Relaxed structures from a DFT study of BH3 adsorbed on Rh(111)

They can include metastable forms and reference structures, such as a clean host or a free molecule. Learned potentials proposed many of the starting structures, and made any amorphous part.

A slab (BH3Rh64), relaxed in rev-vdW-DF2 with the first 32 atoms held:
68
Lattice="10.7803 0 0 -5.3901 9.336 0 0 0 22.5" pbc="T T F"
Rh 0 1.556 6
Rh 2.695 1.556 6
Rh 5.39 1.556 6
Rh 8.085 1.556 6
Rh -1.347 3.89 6
Rh 1.347 3.89 6
Rh 4.043 3.89 6
Rh 6.738 3.89 6
Rh -2.695 6.224 6
Rh 0 6.224 6
Rh 2.695 6.224 6
Rh 5.39 6.224 6
Rh -4.043 8.558 6
Rh -1.348 8.558 6
Rh 1.348 8.558 6
Rh 4.043 8.558 6
Rh 1.347 0.778 8.2
Rh 4.043 0.778 8.2
Rh 6.738 0.778 8.2
Rh 9.433 0.778 8.2
Rh 0 3.112 8.2
Rh 2.695 3.112 8.2
Rh 5.39 3.112 8.2
Rh 8.085 3.112 8.2
Rh -1.347 5.446 8.2
Rh 1.347 5.446 8.2
Rh 4.043 5.446 8.2
Rh 6.738 5.446 8.2
Rh -2.695 7.78 8.2
Rh 0 7.78 8.2
Rh 2.695 7.78 8.2
Rh 5.39 7.78 8.2
Rh 2.683 0 10.358
Rh 1.338 2.339 10.362
Rh 4.037 2.344 10.358
Rh 6.734 2.338 10.366
Rh 9.427 2.335 10.363
Rh -0.004 4.672 10.363
Rh 2.694 4.681 10.381
Rh 5.382 4.682 10.376
Rh 8.078 4.672 10.362
Rh -1.353 7.003 10.366
Rh 1.353 7.003 10.377
Rh 4.036 7.006 10.354
Rh 6.721 7.002 10.376
Rh 0.003 9.334 10.357
Rh 2.698 9.331 10.377
Rh 5.378 9.33 10.381
Rh -0.002 1.573 12.529
Rh 2.69 1.559 12.523
Rh 5.379 1.561 12.524
Rh 8.072 1.575 12.53
Rh -1.354 3.894 12.528
Rh 1.332 3.884 12.529
Rh 4.037 3.859 12.522
Rh 6.739 3.88 12.531
Rh -2.686 6.228 12.531
Rh -0.024 6.226 12.53
Rh -4.019 8.578 12.522
Rh -1.357 8.565 12.524
Rh 1.304 8.583 12.523
Rh 2.643 6.205 12.611
Rh 5.432 6.2 12.614
Rh 4.034 8.612 12.611
B 4.037 7.005 13.976
H 2.946 6.381 14.382
H 5.124 6.378 14.385
H 4.031 8.262 14.382

A slab (BH3Rh64), relaxed in rev-vdW-DF2 with the first 32 atoms held:
68
Lattice="10.7803 0 0 -5.3901 9.336 0 0 0 22.5" pbc="T T F"
Rh 0 1.556 6
Rh 2.695 1.556 6
Rh 5.39 1.556 6
Rh 8.085 1.556 6
Rh -1.347 3.89 6
Rh 1.347 3.89 6
Rh 4.043 3.89 6
Rh 6.738 3.89 6
Rh -2.695 6.224 6
Rh 0 6.224 6
Rh 2.695 6.224 6
Rh 5.39 6.224 6
Rh -4.043 8.558 6
Rh -1.348 8.558 6
Rh 1.348 8.558 6
Rh 4.043 8.558 6
Rh 1.347 0.778 8.2
Rh 4.043 0.778 8.2
Rh 6.738 0.778 8.2
Rh 9.433 0.778 8.2
Rh 0 3.112 8.2
Rh 2.695 3.112 8.2
Rh 5.39 3.112 8.2
Rh 8.085 3.112 8.2
Rh -1.347 5.446 8.2
Rh 1.347 5.446 8.2
Rh 4.043 5.446 8.2
Rh 6.738 5.446 8.2
Rh -2.695 7.78 8.2
Rh 0 7.78 8.2
Rh 2.695 7.78 8.2
Rh 5.39 7.78 8.2
Rh -0.002 0.008 10.364
Rh 2.69 0.009 10.374
Rh 5.38 0.007 10.364
Rh 8.079 0.004 10.363
Rh -1.348 2.337 10.363
Rh 1.348 2.341 10.376
Rh 4.031 2.341 10.376
Rh 6.726 2.339 10.364
Rh 0 4.668 10.372
Rh 2.689 4.664 10.376
Rh 5.38 4.668 10.374
Rh 8.081 4.671 10.365
Rh -1.352 7.005 10.365
Rh 1.345 7.001 10.363
Rh 4.035 7 10.364
Rh 6.732 7.005 10.363
Rh -0.044 1.541 12.525
Rh 5.421 1.538 12.527
Rh 8.078 1.563 12.526
Rh -1.363 3.896 12.529
Rh 6.738 3.897 12.53
Rh -2.704 6.229 12.53
Rh -0.013 6.235 12.529
Rh 5.387 6.231 12.527
Rh 2.686 6.27 12.525
Rh -4.051 8.557 12.527
Rh -1.353 8.555 12.53
Rh 1.338 8.561 12.526
Rh 4.039 8.56 12.527
Rh 2.693 1.524 12.618
Rh 1.303 3.916 12.622
Rh 4.069 3.909 12.618
B 2.68 3.121 14.024
H 2.682 1.871 14.407
H 1.598 3.745 14.412
H 3.763 3.745 14.407
